Relaxed point defects in Sr16Sm5K3As2S22 (C2/m)

Each is one defect in a periodic cell, named by the atoms that it adds and removes. Nearby atoms may have rearranged, and its site needn't be the most stable one. Unless it was free, the lattice is the bulk crystal's, which may come from another functional.

One S vacancy (As4K6S43Sm10Sr32, net moment 1 μB), relaxed in r2SCAN+rVV10:
95
Lattice="0 -11.9542 0 -13.4098 5.9771 -0.0082 5.3638 11.9542 -16.1063" pbc="T T T"
As -1.287 5.977 -16.099
As -1.402 11.954 -16.08
S 2.64 5.977 -14.906
Sr 2.686 2.983 -14.77
K -4.12 5.977 -14.78
Sr 2.686 8.971 -14.77
S -3.938 9.1 -14.789
Sm -3.972 11.954 -14.819
S -3.938 14.808 -14.789
S 2.782 0 -14.608
S -0.051 3.003 -13.481
S -0.051 8.952 -13.481
S -6.549 11.954 -13.521
Sr 0.025 0 -13.424
Sr 0.101 5.977 -13.435
Sr -6.697 8.979 -13.434
Sr -6.697 14.93 -13.434
S -6.856 5.977 -13.345
S -2.752 11.954 -12.238
S 4.02 -2.83 -12.081
Sm 4.01 0 -12.085
S 4.02 2.83 -12.081
Sr -2.68 2.905 -12.084
Sr -2.68 9.049 -12.084
K -9.382 11.954 -12.088
S 1.497 0 -10.813
Sr -5.383 11.954 -10.776
S -5.312 3.007 -10.69
Sr 1.328 2.994 -10.738
Sr -5.481 5.977 -10.711
S 1.153 5.977 -10.653
S -5.312 8.948 -10.69
Sr 1.328 8.961 -10.738
S -8.161 5.977 -9.554
K -1.267 0 -9.422
Sr -8.052 2.981 -9.403
S -1.42 3.157 -9.381
S -1.42 8.798 -9.381
Sr -8.052 8.973 -9.403
S -7.993 0 -9.271
Sm -1.314 5.977 -9.219
Sm -4.022 -2.979 -8.06
S 2.679 -2.988 -8.052
Sr -10.703 0 -8.056
Sm -4.022 2.979 -8.06
S 2.679 2.988 -8.052
As -3.938 5.977 -8.133
As -4.078 0 -8.049
Sr 2.68 0 -8.045
S -6.614 -2.848 -6.766
Sm -6.642 0 -6.75
S -6.614 2.848 -6.766
S -0.04 5.977 -6.818
Sr 0.006 -2.967 -6.698
Sr 0.006 2.967 -6.698
K -6.759 5.977 -6.682
S 0.099 0 -6.554
S -2.724 -2.992 -5.455
S -9.227 0 -5.468
S -2.724 2.992 -5.455
Sr -9.364 -2.982 -5.371
Sr -2.673 0 -5.365
Sr -9.364 2.982 -5.371
Sr -2.704 -5.977 -5.328
S -9.542 5.977 -5.298
S -5.437 0 -4.196
Sr -5.367 -2.984 -4.031
S 1.342 -2.831 -4.026
K -12.06 0 -4.016
S 1.342 2.831 -4.026
Sr -5.367 2.984 -4.031
Sm -12.067 5.977 -4.031
S -5.298 -5.977 -3.868
S -1.184 0 -2.765
Sr -1.362 -2.996 -2.689
Sr -8.044 0 -2.722
Sr -1.362 2.996 -2.689
Sr -8.061 5.977 -2.69
S -1.505 -5.977 -2.598
S -8.005 -2.991 -2.61
S -8.005 2.991 -2.61
S -10.831 5.977 -1.506
Sr -10.729 -2.988 -1.352
K -3.962 0 -1.384
Sr -10.729 2.988 -1.352
S -4.111 -8.822 -1.302
Sm -4.086 -5.977 -1.318
S -4.111 -3.132 -1.302
S -10.67 0 -1.208
S -0.002 -8.97 -0.003
Sm -6.705 -2.985 -0.007
S -0.002 -2.984 -0.003
Sr -13.406 0 -0.015
Sr -0.004 0 -0.006
Sm -6.705 2.985 -0.007
